Relaxed structures from a DFT study of an O vacancy near the interface of amorphous SiO2 on amorphous InGaZnO4

They can include metastable forms and reference structures, such as a clean host or a free molecule. Learned potentials proposed many of the starting structures, and made any amorphous part.

A periodic cell (Ga20In20O149Si35Zn20, charge +2), relaxed in r2SCAN:
244
Lattice="11 0 0 0 11 0 0 0 26.3236" pbc="T T T"
O 4.42 7.477 0.027
Zn 0.962 5.764 0.098
Si 9.489 9.871 0.06
O 7.817 10.037 0.219
O 10.296 0.203 0.317
O 4.715 3.888 0.546
O 1.608 7.679 0.464
Ga 6.408 0.22 0.624
O 6.741 1.97 0.56
O 2.402 2.494 0.568
O 2.807 10.587 0.816
In 5.507 5.853 0.908
Zn 9.505 1.723 1.101
O 6.934 7.346 1.071
O 9.992 8.712 1.126
O 9.58 5.443 1.413
Zn 3.107 3.984 1.847
O 1.374 4.979 1.803
In 1.811 1.143 1.992
Ga 0.774 8.6 1.957
In 8.737 7.26 2.137
Zn 4.074 9.713 2.153
O 5.786 10.729 2.3
O 10.97 2.363 2.434
Ga 10.788 4.25 2.395
O 4.365 5.572 2.667
O 8.681 1.004 2.865
O 2.522 8.571 2.891
O 0.65 10.437 2.919
O 5.882 3.015 3.13
O 10.812 7.548 3.24
O 2.853 2.661 3.326
O 3.343 0.09 3.38
Zn 7.419 10.401 3.394
O 8.076 8.632 3.642
Zn 7.545 2.287 3.736
Zn 3.623 7.11 3.691
In 4.934 1.293 3.837
Ga 5.55 4.68 3.821
O 7.087 5.721 3.851
O 10.329 4.722 4.143
Ga 2.061 10.034 4.122
In 10.416 0.911 4.166
Zn 0.64 6.119 4.341
O 5.043 8.204 4.462
O 6.763 0.632 4.786
Zn 6.789 7.456 4.906
In 9.789 8.458 4.877
O 2.397 6.302 4.971
Ga 2.463 2.354 5.098
O 1.373 0.853 5.181
In 8.519 4.936 5.261
O 4.654 4.635 5.445
O 9.68 2.199 5.64
O 7.165 3.344 5.578
O 10.251 10.268 5.662
O 4.116 1.772 5.751
O 8.593 6.984 5.807
O 2.378 9.321 5.763
O 0.138 7.268 6.095
Zn 4.709 8.93 6.146
O 1.755 3.651 6.259
Ga 3.054 5.116 6.309
In 7.857 1.428 6.471
Ga 1.807 7.779 6.648
Zn 10.751 3.406 6.711
Ga 5.566 3.653 6.753
O 6.201 7.838 7.038
In 1.429 10.78 7.095
O 9.43 4.862 7.242
Ga 9.889 6.751 7.435
Ga 4.391 0.903 7.463
O 2.923 6.567 7.459
O 7.816 10.644 7.548
O 5.951 1.924 7.584
O 4.514 10.1 7.573
Zn 9.705 10.134 7.621
O 6.492 4.958 7.762
O 3.872 3.98 7.856
O 2.638 1.24 8.003
Ga 7.355 8.904 7.957
O 9.137 8.303 8.171
O 1.506 8.897 8.228
O 10.945 0.309 8.435
O 8.468 2.342 8.358
Ga 2.323 3.01 8.399
Zn 5.709 6.629 8.534
Ga 7.869 4.087 8.632
O 0.454 3.304 8.682
O 0.297 6.32 8.716
Ga 6.606 1.474 9.372
Zn 10.063 1.75 9.35
In 2.271 6.997 9.446
O 4.314 7.628 9.549
Ga 10.752 4.824 9.57
O 4.897 0.72 9.707
O 6.797 9.048 9.712
Zn 4.76 4.087 9.808
In 4.709 9.618 9.762
O 6.553 3.287 9.931
O 8.925 4.893 9.923
Zn 0.919 9.625 10.024
O 3.039 2.982 10.176
O 6.298 6.115 10.502
O 7.683 0.709 10.647
O 3.48 5.521 10.576
O 2.806 10.11 10.795
In 8.352 9.659 10.942
O 10.34 10.345 10.894
In 3.167 1.116 11.051
O 1.378 7.963 11.116
O 9.808 2.326 11.285
O 0.51 4.949 11.253
Ga 7.942 5.808 11.275
Ga 4.768 6.694 11.375
Zn 2.337 4.234 11.502
O 9.008 7.239 11.703
In 7.723 2.523 11.806
Ga 10.677 0.79 12.045
O 1.306 1.614 12.015
O 4.76 8.47 12.059
O 5.696 2.418 12.338
In 0.167 6.859 12.405
Zn 10.566 3.782 12.515
O 7.678 4.51 12.563
In 2.723 8.905 12.768
O 7.617 9.462 12.867
O 3.603 1.056 13.121
O 4.596 5.659 13.079
O 2.459 4.136 13.431
O 2.226 6.822 13.396
Ga 5.777 9.135 13.531
O 9.915 10.947 13.522
Si 5.122 1.472 13.563
Zn 8.543 7.862 13.567
O 5.943 0.072 13.662
O 10.311 5.405 13.654
O 10.443 8.307 13.785
O 1.366 10.123 13.751
In 6.003 4.156 13.892
Si 3.146 5.574 13.907
Zn 7.895 0.09 14.009
O 8.23 2.015 13.96
In 1.948 2.071 14.049
O 10.829 2.592 14.013
Si 10.872 9.798 14.239
O 6.672 7.677 14.365
O 4.111 9.148 14.519
O 5.138 2.487 14.792
Si 9.476 2.489 14.924
Si 9.793 5.38 15.194
O 8.684 6.577 15.382
O 9.093 3.955 15.486
O 6.386 5.234 15.525
O 3.449 5.549 15.49
Si 7.031 6.666 15.606
O 10.455 9.964 15.809
O 2.084 2.012 16.024
Si 4.098 9.653 16.079
O 9.794 1.512 16.166
O 0.035 5.572 16.186
O 5.434 10.554 16.245
O 2.786 10.501 16.444
O 7.949 10.777 16.354
Si 9.562 10.995 16.675
Si 3.627 5.049 17.035
O 6.68 7.361 17.011
Si 2.493 0.951 17.145
O 4.452 3.684 17.11
O 4.265 8.441 17.115
Si 6.564 0.144 17.212
O 6.349 1.732 17.419
O 2.128 4.867 17.642
Si 0.627 5.471 17.68
Si 5.301 7.456 17.869
O 3.817 1.349 18.007
Si 4.994 2.459 17.984
O 4.482 6.075 17.957
O 1.299 0.79 18.217
O 0.691 7.002 18.221
O 9.879 10.809 18.233
O 10.655 4.585 18.64
O 6.601 10.433 18.657
Si 10.966 0.676 19.092
O 10.234 2.089 19.334
O 5.817 8.01 19.31
O 5.359 2.979 19.483
O 2.742 8.106 19.566
Si 1.29 7.392 19.658
Si 10.405 3.58 19.887
Si 5.997 9.542 19.86
O 4.488 9.949 20.306
O 0.318 0.005 20.51
O 3.118 3.895 20.492
O 1.482 6.026 20.481
O 0.3 8.391 20.45
Si 4.698 3.726 20.74
O 9.124 3.976 20.814
Si 3.473 8.811 20.836
O 0.64 3.598 20.925
O 5.262 5.236 20.948
Si 1.845 4.62 21.142
O 6.886 9.72 21.186
Si 0.735 9.687 21.332
O 4.213 7.649 21.72
O 2.318 9.57 21.677
O 4.897 2.863 22.101
Si 5.15 6.378 22.082
Si 8.8 3.817 22.386
O 6.658 6.815 22.395
O 7.441 2.995 22.573
O 2.053 4.955 22.711
Si 6.921 10.261 22.727
O 9.05 7.907 22.751
O 10.995 9.69 22.753
O 6.166 0.69 22.906
O 8.506 10.513 23.034
Si 6.072 2.291 23.05
O 8.662 5.275 23.113
Si 8.017 6.771 23.23
O 9.955 3.108 23.271
O 4.524 5.676 23.442
Si 9.561 9.334 23.352
O 6.352 9.159 23.741
Si 3.079 5.127 23.918
O 5.764 2.714 24.592
Si 10.601 3.264 24.744
O 3.113 3.711 24.688
O 0.902 2.329 24.758
O 3.159 0.941 24.879
O 7.818 6.863 24.857
O 9.715 9.169 24.95
O 2.513 6.306 24.953
O 2.984 9.142 24.974
O 10.879 4.887 25.074
Si 2.43 2.358 25.282
In 6.498 8.461 25.626
Si 3.494 10.552 25.662
In 8.83 5.164 25.772
Si 2.904 7.714 25.759
O 9.486 2.992 25.918
O 5.115 10.36 25.932
Si 6.008 3.204 26.116
O 6.94 4.552 26.204

A periodic cell (Ga20In20O149Si35Zn20, charge +1, net moment 1 μB), relaxed in r2SCAN:
244
Lattice="11 0 0 0 11 0 0 0 26.3236" pbc="T T T"
Si 9.38 10.039 -0.001
O 9.947 0.495 0.13
O 7.686 9.997 0.176
O 6.795 1.914 0.502
Zn 0.507 5.821 0.524
O 1.573 7.542 0.52
O 4.71 3.781 0.609
Ga 6.31 0.177 0.675
O 2.283 2.55 0.715
O 2.248 10.459 0.819
In 5.441 5.819 0.895
Zn 9.033 1.912 0.958
O 9.589 5.975 1.069
O 6.69 7.476 1.125
O 10.036 9.051 1.143
In 8.664 7.585 1.88
Ga 0.92 8.771 1.881
Zn 3.068 3.951 1.967
In 2.01 1.057 2.14
O 1.212 4.877 2.158
O 5.97 10.789 2.434
Ga 10.775 3.753 2.736
O 4.338 5.511 2.682
Zn 4.591 9.429 2.779
O 8.851 1.163 2.873
O 2.693 8.536 2.886
O 6.068 3.036 3.137
O 10.94 7.6 3.112
O 0.724 10.321 3.1
O 0.592 2.168 3.214
O 3.216 2.593 3.44
Zn 7.687 10.566 3.422
O 3.517 10.997 3.425
O 8.117 8.703 3.566
Zn 3.608 7.022 3.716
Zn 7.739 2.407 3.827
Ga 5.598 4.662 3.81
In 5.062 1.356 3.914
O 7.052 5.788 3.884
Zn 0.801 6.024 3.851
Ga 2.203 9.942 4.184
In 10.529 0.761 4.329
O 10.397 4.662 4.379
O 5.073 8.28 4.376
In 9.888 8.388 4.744
O 6.91 0.687 4.836
Zn 6.853 7.566 4.818
O 2.366 6.222 4.976
Ga 2.515 2.185 5.127
In 8.503 5.075 5.288
O 1.564 0.585 5.386
O 4.737 4.626 5.454
O 7.294 3.391 5.625
O 9.851 10.233 5.615
O 9.816 2.127 5.737
O 4.187 1.717 5.848
O 8.572 7.096 5.811
O 2.559 9.091 5.76
O 0.112 7.324 6.105
O 1.843 3.553 6.244
Zn 4.665 8.927 6.171
Ga 3.108 5.012 6.279
Zn 10.83 3.622 6.413
In 7.995 1.425 6.495
Ga 1.831 7.585 6.555
Ga 5.67 3.67 6.771
O 6.195 7.973 7.024
O 9.475 4.919 7.261
In 1.901 10.621 7.303
O 2.938 6.433 7.453
Ga 9.92 6.816 7.453
Ga 4.52 0.983 7.615
O 6.101 1.961 7.567
O 4.264 10.156 7.569
Zn 9.821 10.162 7.588
O 6.578 4.994 7.781
O 7.826 10.779 7.838
O 3.977 3.954 7.873
Ga 7.409 8.964 7.977
O 2.762 1.293 8.224
O 9.17 8.368 8.2
O 1.591 8.755 8.241
O 0.165 0.196 8.436
O 8.598 2.32 8.411
Ga 2.397 3.069 8.436
Zn 5.753 6.652 8.509
Ga 7.957 4.073 8.632
O 0.551 3.359 8.699
O 0.308 6.367 8.74
Zn 10.319 1.782 9.198
Ga 6.886 1.337 9.293
In 2.308 7.002 9.425
O 4.359 7.626 9.506
O 5.072 0.691 9.626
Ga 10.786 4.847 9.555
O 6.814 8.955 9.73
Zn 4.891 4.064 9.846
In 4.755 9.606 9.778
O 6.673 3.209 9.901
O 8.964 4.92 9.934
Zn 0.913 9.601 9.979
O 3.152 3.036 10.229
O 6.273 6.029 10.51
O 3.476 5.558 10.577
O 2.852 10.117 10.742
O 7.714 0.622 10.781
O 10.348 10.283 10.873
In 3.187 1.123 10.954
In 8.386 9.56 10.957
O 1.408 7.983 11.125
O 9.839 2.34 11.213
O 0.532 4.967 11.254
Ga 7.944 5.799 11.27
Ga 4.767 6.686 11.374
Zn 2.367 4.266 11.51
O 8.98 7.261 11.689
In 7.745 2.531 11.754
Ga 10.654 0.783 11.944
O 1.308 1.575 11.945
O 4.757 8.46 12.055
O 5.714 2.44 12.329
In 0.184 6.859 12.386
Zn 10.569 3.773 12.473
O 7.694 4.51 12.564
In 2.711 8.913 12.744
O 7.603 9.42 12.885
O 3.608 1.054 13.041
O 4.589 5.647 13.086
O 2.45 4.129 13.438
O 2.222 6.819 13.399
Si 5.113 1.471 13.523
Ga 5.761 9.128 13.541
O 9.917 10.962 13.456
O 5.926 0.066 13.636
O 10.29 5.411 13.624
Zn 8.533 7.834 13.59
O 10.438 8.314 13.742
O 1.365 10.133 13.754
Zn 7.891 0.11 13.864
O 8.226 2.02 13.924
In 6.003 4.133 13.872
Si 3.135 5.567 13.908
In 1.937 2.028 13.978
O 10.831 2.598 13.987
Si 10.854 9.811 14.192
O 6.626 7.659 14.383
O 4.079 9.159 14.512
O 5.104 2.47 14.767
Si 9.473 2.48 14.887
Si 9.775 5.372 15.161
O 8.657 6.565 15.36
O 9.088 3.944 15.461
O 6.376 5.199 15.52
O 3.424 5.563 15.495
Si 6.999 6.64 15.606
O 10.39 9.955 15.751
O 2.083 1.977 15.957
O 9.763 1.495 16.13
Si 4.056 9.647 16.078
O 0.012 5.578 16.158
O 5.381 10.559 16.244
O 7.898 10.764 16.378
O 2.737 10.471 16.483
Si 9.51 10.98 16.637
Si 3.585 5.047 17.032
O 6.656 7.317 17.026
Si 2.45 0.954 17.123
O 4.407 3.681 17.096
O 4.244 8.421 17.096
Si 6.516 0.141 17.212
O 6.306 1.732 17.406
O 2.084 4.865 17.636
Si 0.572 5.443 17.661
Si 5.269 7.439 17.868
O 3.768 1.354 17.997
Si 4.952 2.458 17.969
O 4.44 6.064 17.966
O 1.232 0.878 18.183
O 9.861 10.775 18.185
O 0.592 6.953 18.252
O 10.592 4.523 18.577
O 6.512 10.445 18.669
Si 10.902 0.68 19.052
O 10.089 2.05 19.326
O 5.765 8.01 19.309
O 5.334 2.981 19.463
O 2.632 8.063 19.573
Si 1.187 7.338 19.692
Si 10.341 3.546 19.847
Si 5.9 9.545 19.863
O 4.374 9.921 20.279
O 3.097 3.905 20.448
O 0.276 10.981 20.448
O 1.38 5.977 20.53
O 0.197 8.35 20.472
Si 4.677 3.755 20.706
O 0.631 3.488 20.807
O 9.122 4.045 20.815
Si 3.364 8.789 20.831
O 5.228 5.274 20.878
Si 1.788 4.542 21.119
O 6.759 9.737 21.208
Si 0.635 9.674 21.311
O 4.096 7.63 21.716
O 2.213 9.549 21.674
O 4.91 2.94 22.087
Si 5.042 6.362 22.058
Si 8.799 3.876 22.391
O 6.532 6.863 22.376
O 7.474 2.995 22.582
O 1.962 4.756 22.703
O 10.86 9.74 22.707
Si 6.781 10.3 22.745
O 8.927 7.945 22.768
O 6.081 0.755 22.882
Si 6.066 2.351 23.047
O 8.555 5.328 23.139
O 8.364 10.525 23.069
O 10.024 3.249 23.232
Si 7.874 6.823 23.228
O 4.416 5.585 23.364
Si 9.452 9.372 23.36
O 6.126 9.264 23.775
Si 2.962 5.083 23.909
O 5.769 2.771 24.591
Si 10.572 3.358 24.76
O 3.041 3.718 24.786
O 2.384 6.349 24.763
O 7.608 6.926 24.837
O 0.817 2.349 24.869
O 9.667 9.23 24.949
O 2.856 9.103 25.048
O 3.059 0.942 25.094
O 10.91 4.926 25.161
Si 2.336 2.389 25.421
In 6.229 8.466 25.622
In 8.753 5.263 25.656
Si 2.781 7.606 25.711
O 9.295 3.126 25.77
Si 3.23 10.491 25.844
Si 6.01 3.195 26.136
O 4.328 7.319 26.208
O 4.844 10.313 26.245
O 6.914 4.56 26.273

A periodic cell (Ga20In20O149Si35Zn20, charge -1, net moment 1 μB), relaxed in r2SCAN:
244
Lattice="11 0 0 0 11 0 0 0 26.3236" pbc="T T T"
Si 9.331 10.121 0.146
O 7.647 9.991 0.169
O 6.814 1.932 0.443
O 9.749 0.588 0.547
O 1.534 7.496 0.501
O 4.696 3.742 0.588
Zn 0.446 5.785 0.617
Ga 6.334 0.201 0.731
O 2.212 2.535 0.733
O 2.19 10.504 0.801
Zn 9.026 2.285 0.869
In 5.403 5.806 0.942
O 9.525 5.962 1.042
O 6.65 7.479 1.151
O 9.996 9.023 1.171
In 8.632 7.554 1.928
Ga 0.902 8.683 1.942
Zn 2.956 3.912 2.016
In 1.932 1.023 2.208
O 0.979 4.673 2.183
O 6.068 10.797 2.48
O 4.283 5.389 2.681
Zn 4.639 9.379 2.719
Ga 10.511 3.523 2.754
O 2.697 8.454 2.824
O 10.935 7.44 3.087
O 0.744 10.246 3.113
Zn 8.002 2.472 3.177
O 6.121 2.856 3.165
O 0.447 2.026 3.307
O 3.177 2.539 3.44
O 3.541 10.929 3.353
Zn 3.64 6.987 3.748
O 8.156 8.555 3.69
Ga 5.568 4.505 3.783
Zn 7.432 10.311 3.848
O 7.018 5.642 3.875
Zn 0.747 5.819 3.885
In 5.081 1.232 4.002
Ga 2.252 9.847 4.146
O 8.564 0.886 4.153
O 5.12 8.213 4.26
O 10.265 4.459 4.422
In 10.64 0.603 4.638
In 9.947 8.152 4.804
O 2.375 6.112 4.906
Zn 6.822 7.405 4.874
Ga 2.564 2.206 5.165
O 6.199 10.902 5.274
O 1.743 0.56 5.376
O 4.755 4.583 5.439
In 8.359 4.918 5.378
O 7.231 3.173 5.657
O 2.629 8.997 5.7
O 10.581 9.83 5.747
O 4.26 1.883 5.908
O 8.572 6.936 5.866
Zn 5.039 9.323 5.961
O 0.171 6.96 6.102
O 1.839 3.553 6.248
In 7.889 1.249 6.321
O 10.081 1.841 6.294
Zn 10.84 3.634 6.283
Ga 3.134 4.975 6.261
Ga 1.869 7.514 6.499
Ga 5.622 3.516 6.749
O 6.202 7.942 6.929
In 1.981 10.479 7.238
O 9.439 4.75 7.284
O 3 6.382 7.425
O 8.167 10.507 7.444
Ga 9.979 6.606 7.511
O 6.115 1.816 7.636
Zn 10.028 9.826 7.619
O 4.237 10.142 7.56
Ga 4.491 0.964 7.656
O 6.56 4.923 7.701
O 3.978 3.899 7.89
Ga 7.51 8.833 7.862
O 2.732 1.256 8.195
O 1.558 8.607 8.17
Zn 10.341 1.651 8.324
O 9.204 8.121 8.284
Ga 2.376 3.027 8.449
Zn 5.653 6.613 8.358
O 8.478 2.213 8.463
O 0.307 10.989 8.453
Ga 7.953 4.02 8.591
O 0.544 3.231 8.754
O 0.34 6.147 8.788
Ga 6.815 1.454 9.41
In 2.272 6.947 9.387
O 4.34 7.618 9.487
O 6.828 9.089 9.575
O 5.02 0.701 9.709
Ga 10.764 4.656 9.661
In 4.744 9.603 9.719
Zn 4.83 4.108 9.815
O 6.611 3.29 9.933
O 8.929 4.886 9.932
Zn 0.922 9.635 9.96
O 3.123 3.032 10.243
O 6.275 6.108 10.445
O 3.471 5.554 10.583
O 2.829 10.109 10.737
O 7.67 0.692 10.866
In 8.363 9.615 10.854
O 10.316 10.315 10.851
In 3.152 1.117 10.964
O 1.379 7.992 11.086
Ga 7.92 5.842 11.215
O 0.524 4.962 11.328
Ga 4.765 6.729 11.314
O 9.769 2.516 11.422
Zn 2.355 4.261 11.525
O 8.974 7.285 11.657
Ga 10.576 0.89 11.8
In 7.734 2.68 11.785
O 1.274 1.591 11.96
O 4.746 8.492 12.043
In 0.129 6.9 12.339
O 5.714 2.512 12.366
Zn 10.566 3.832 12.618
O 7.617 4.648 12.597
In 2.682 8.929 12.706
O 7.56 9.466 12.781
O 3.606 1.107 13.056
O 4.561 5.717 13.087
O 9.928 0.059 13.396
O 2.177 6.863 13.4
Si 5.108 1.534 13.544
O 2.446 4.164 13.461
Zn 8.504 7.904 13.524
Ga 5.751 9.198 13.509
Zn 7.909 0.219 13.603
O 5.932 0.13 13.657
O 10.243 5.496 13.66
O 10.396 8.391 13.695
O 1.367 10.157 13.765
In 5.954 4.217 13.889
Si 3.107 5.62 13.896
In 1.895 2.026 13.973
O 8.21 2.097 13.995
Si 10.827 9.888 14.135
O 10.853 2.686 14.154
O 6.655 7.768 14.398
O 4.078 9.218 14.509
O 5.096 2.528 14.794
Si 9.45 2.542 14.965
Si 9.748 5.445 15.195
O 8.651 6.642 15.424
O 9.068 4.02 15.532
O 6.341 5.308 15.53
O 3.405 5.638 15.492
Si 6.999 6.734 15.615
O 10.362 10.034 15.701
O 2.129 2.039 15.954
Si 4.051 9.702 16.069
O 9.7 1.551 16.218
O 0.019 5.663 16.159
O 5.373 10.608 16.278
O 2.74 10.53 16.501
O 7.894 10.748 16.501
Si 9.496 0.008 16.65
Si 3.589 5.118 17.016
O 6.643 7.411 17.04
Si 2.478 1.022 17.122
O 4.409 3.751 17.085
O 4.211 8.474 17.098
Si 6.508 0.189 17.244
O 6.323 1.791 17.399
O 2.093 4.941 17.644
Si 0.577 5.5 17.65
Si 4.973 2.528 17.944
Si 5.252 7.51 17.867
O 3.793 1.422 18.006
O 4.441 6.124 17.969
O 1.268 0.975 18.198
O 9.94 10.769 18.18
O 0.567 6.993 18.292
O 10.604 4.542 18.533
O 6.445 10.547 18.732
Si 10.936 0.717 19.04
O 10.085 2.067 19.326
O 5.73 8.081 19.319
O 5.367 3.074 19.43
O 2.607 8.1 19.613
Si 1.158 7.379 19.73
Si 10.358 3.575 19.804
Si 5.865 9.606 19.898
O 4.342 9.965 20.343
O 0.328 0.027 20.439
O 3.136 4.014 20.422
O 0.171 8.396 20.509
O 1.344 6.025 20.581
O 0.67 3.512 20.737
Si 4.715 3.842 20.676
O 9.136 4.117 20.746
O 5.288 5.35 20.874
Si 3.343 8.816 20.875
Si 1.8 4.578 21.107
O 6.739 9.765 21.24
Si 0.625 9.727 21.332
O 4.08 7.653 21.745
O 2.191 9.561 21.729
O 4.953 3.01 22.043
Si 5.059 6.408 22.076
Si 8.826 3.97 22.328
O 6.532 6.962 22.397
O 7.524 3.057 22.559
O 1.98 4.729 22.695
O 10.838 9.857 22.712
O 6.075 0.824 22.843
Si 6.763 10.358 22.768
O 8.942 8.064 22.891
Si 6.101 2.42 23.013
O 10.124 3.391 23.089
O 8.566 5.425 23.067
O 8.341 10.625 23.081
Si 7.879 6.912 23.248
O 4.43 5.582 23.349
Si 9.457 9.521 23.433
O 6.118 9.343 23.82
Si 2.966 5.1 23.907
O 5.788 2.839 24.545
Si 10.601 3.443 24.645
O 2.387 6.403 24.689
O 0.8 2.384 24.834
O 3.016 3.751 24.813
O 7.589 6.958 24.847
O 9.75 9.537 25.01
O 3.051 0.971 25.096
O 2.859 9.123 25.08
O 10.922 4.968 25.16
Si 2.311 2.407 25.444
O 9.225 3.157 25.491
In 8.726 5.293 25.621
Si 2.756 7.611 25.713
In 6.177 8.49 25.665
Si 3.211 10.524 25.879
Si 5.999 3.213 26.111
O 4.3 7.302 26.208
O 6.904 4.574 26.284
O 4.824 10.348 26.313

A periodic cell (Ga20In20O149Si35Zn20, charge +1, net moment 1 μB), relaxed in r2SCAN:
244
Lattice="11 0 0 0 11 0 0 0 26.3236" pbc="T T T"
O 7.613 10.04 0.125
Si 9.28 10.014 0.094
O 4.673 10.232 0.144
O 6.634 1.839 0.374
O 9.848 0.501 0.48
O 1.573 7.418 0.515
O 4.583 3.702 0.589
Zn 0.435 5.718 0.583
Zn 8.687 2.063 0.733
O 2.035 2.365 0.729
O 1.927 10.273 0.699
Ga 6.2 0.109 0.759
In 5.431 5.792 0.97
O 9.517 5.883 1.043
O 6.68 7.462 1.133
O 9.936 8.987 1.161
In 0.763 0.805 1.472
Zn 3.079 3.78 1.911
In 8.654 7.478 1.933
Ga 1.05 8.651 1.909
O 1.297 4.864 2.113
O 6.158 10.745 2.53
O 4.41 5.397 2.726
O 2.766 8.55 2.845
Zn 4.638 9.438 2.802
O 10.756 2 2.851
O 10.998 7.497 3.06
O 0.676 10.294 3.057
Zn 7.841 2.341 3.195
O 5.951 2.81 3.177
Ga 0.609 3.555 3.22
O 3.628 0.072 3.361
O 2.368 3.006 3.647
Zn 3.726 7.023 3.727
O 8.191 8.489 3.677
Ga 5.663 4.515 3.839
O 7.16 5.587 3.859
Zn 7.499 10.224 3.909
Zn 0.87 6.044 3.981
In 5.217 1.102 4.133
Ga 2.26 10.107 4.075
O 8.515 0.87 4.215
O 5.202 8.206 4.302
O 10.642 4.48 4.539
In 10.606 0.706 4.623
In 10.002 8.22 4.777
Zn 6.906 7.346 4.926
O 2.511 6.197 4.954
O 1.665 0.654 5.338
Ga 2.594 2.249 5.292
In 8.577 4.853 5.309
O 6.305 10.81 5.371
O 4.844 4.61 5.479
O 7.311 3.197 5.588
O 2.572 9.144 5.622
O 10.401 9.95 5.717
O 8.701 6.879 5.793
O 4.289 1.875 5.857
Zn 5.083 9.276 6.012
O 0.267 7.072 6.062
O 10.135 1.937 6.282
Ga 3.248 5.052 6.323
In 7.968 1.29 6.379
O 1.967 3.618 6.447
Zn 10.982 3.691 6.529
Ga 1.972 7.614 6.487
Ga 5.739 3.608 6.804
O 6.313 7.949 6.951
In 2.036 10.531 7.232
O 9.508 4.793 7.287
O 3.099 6.489 7.434
Ga 10.049 6.652 7.454
O 6.165 1.877 7.593
Zn 10.056 9.892 7.639
O 4.271 10.156 7.553
O 8.172 10.616 7.627
Ga 4.566 0.973 7.698
O 6.674 4.989 7.711
O 4.106 3.965 7.93
Ga 7.556 8.896 7.922
O 2.79 1.324 8.113
O 9.264 8.164 8.204
O 1.611 8.664 8.154
O 0.364 0.042 8.43
Zn 10.386 1.683 8.387
O 8.537 2.267 8.446
Ga 2.454 3.093 8.438
Zn 5.741 6.657 8.429
Ga 8.012 4.069 8.636
O 0.41 6.176 8.731
O 0.583 3.281 8.757
Ga 6.894 1.467 9.389
In 2.317 7.005 9.39
O 4.387 7.655 9.507
O 6.874 9.047 9.638
O 5.08 0.722 9.654
Ga 10.807 4.727 9.662
In 4.797 9.627 9.787
O 6.674 3.297 9.927
Zn 4.897 4.141 9.872
O 8.978 4.967 9.935
Zn 0.957 9.679 9.974
O 3.165 3.057 10.233
O 6.269 6.079 10.461
O 3.476 5.588 10.579
O 2.866 10.157 10.725
O 10.331 10.369 10.804
O 7.695 0.695 10.856
In 8.392 9.63 10.937
In 3.159 1.159 10.991
O 1.401 8.034 11.081
Ga 7.933 5.862 11.243
O 0.548 5.003 11.328
Ga 4.77 6.744 11.345
O 9.767 2.549 11.401
Zn 2.375 4.286 11.523
O 8.964 7.326 11.667
Ga 10.578 0.928 11.8
In 7.734 2.659 11.824
O 1.276 1.637 11.943
O 4.762 8.525 12.044
O 5.696 2.513 12.34
In 0.156 6.929 12.353
Zn 10.563 3.862 12.609
O 7.619 4.649 12.596
In 2.697 8.956 12.736
O 7.581 9.482 12.85
O 3.597 1.12 13.063
O 4.565 5.732 13.085
O 9.92 0.073 13.365
O 2.188 6.883 13.39
Si 5.104 1.546 13.539
O 2.447 4.181 13.452
Ga 5.752 9.208 13.543
O 10.236 5.523 13.647
Zn 8.517 7.901 13.573
O 5.921 0.14 13.655
Zn 7.903 0.213 13.72
O 10.414 8.415 13.677
O 1.365 10.203 13.74
In 5.961 4.231 13.903
Si 3.108 5.633 13.9
In 1.884 2.046 13.98
O 8.201 2.103 13.999
O 10.838 2.696 14.135
Si 10.829 9.917 14.118
O 6.627 7.755 14.397
O 4.065 9.214 14.514
O 5.107 2.543 14.783
Si 9.445 2.557 14.967
Si 9.741 5.461 15.188
O 8.641 6.663 15.407
O 9.056 4.037 15.514
O 6.345 5.305 15.548
O 3.401 5.644 15.49
Si 6.984 6.74 15.628
O 10.342 10.053 15.674
O 2.112 2.038 15.954
Si 4.029 9.69 16.084
O 9.687 1.559 16.212
O 0.009 5.666 16.151
O 5.361 10.585 16.279
O 2.716 10.524 16.493
O 7.876 10.753 16.486
Si 9.481 0.013 16.644
Si 3.572 5.106 17.015
O 6.624 7.42 17.046
Si 2.454 1.015 17.121
O 4.387 3.735 17.064
O 4.183 8.46 17.109
Si 6.488 0.171 17.255
O 6.301 1.772 17.402
O 2.074 4.926 17.634
Si 0.556 5.478 17.647
Si 4.948 2.515 17.931
Si 5.229 7.495 17.875
O 3.772 1.408 18
O 4.429 6.103 17.97
O 1.24 0.972 18.189
O 9.924 10.746 18.166
O 0.535 6.96 18.308
O 10.577 4.51 18.516
O 6.417 10.522 18.742
Si 10.912 0.7 19.031
O 10.037 2.036 19.31
O 5.699 8.056 19.333
O 5.33 3.07 19.417
O 2.571 8.042 19.644
Si 1.111 7.345 19.75
Si 10.316 3.542 19.783
Si 5.821 9.581 19.906
O 0.309 0.016 20.432
O 3.085 4.029 20.398
O 4.296 9.925 20.355
O 0.125 8.382 20.504
O 1.262 6.002 20.632
O 0.62 3.47 20.727
Si 4.659 3.828 20.653
O 9.093 4.078 20.736
O 5.257 5.321 20.89
Si 3.301 8.776 20.896
Si 1.74 4.543 21.101
Si 0.589 9.71 21.318
O 6.676 9.738 21.268
O 2.145 9.527 21.745
O 4.032 7.616 21.787
O 4.864 2.965 22.012
Si 4.998 6.36 22.097
Si 8.765 3.912 22.306
O 7.442 3.031 22.541
O 6.463 6.915 22.467
O 1.918 4.628 22.701
O 10.774 9.844 22.689
Si 6.689 10.335 22.788
O 6.008 0.801 22.881
O 8.883 8.012 22.862
Si 6.016 2.4 22.982
O 10.032 3.29 23.095
O 8.532 5.361 23.076
O 8.268 10.578 23.118
Si 7.848 6.845 23.243
O 4.366 5.499 23.355
Si 9.399 9.469 23.389
Si 2.915 4.979 23.9
O 6.022 9.348 23.865
O 5.683 2.863 24.511
Si 10.516 3.338 24.64
O 2.344 6.249 24.742
O 0.694 2.244 24.834
O 2.938 3.613 24.807
O 7.588 6.898 24.858
O 2.872 8.988 25.046
O 9.705 9.447 24.975
O 2.953 0.834 25.137
O 10.855 4.851 25.169
Si 2.216 2.289 25.426
O 9.146 3.067 25.519
In 8.678 5.216 25.632
In 6.168 8.409 25.635
Si 2.766 7.486 25.699
Si 3.106 10.377 25.888
Si 5.87 3.174 26.078
O 4.323 7.199 26.172
O 6.832 4.491 26.32
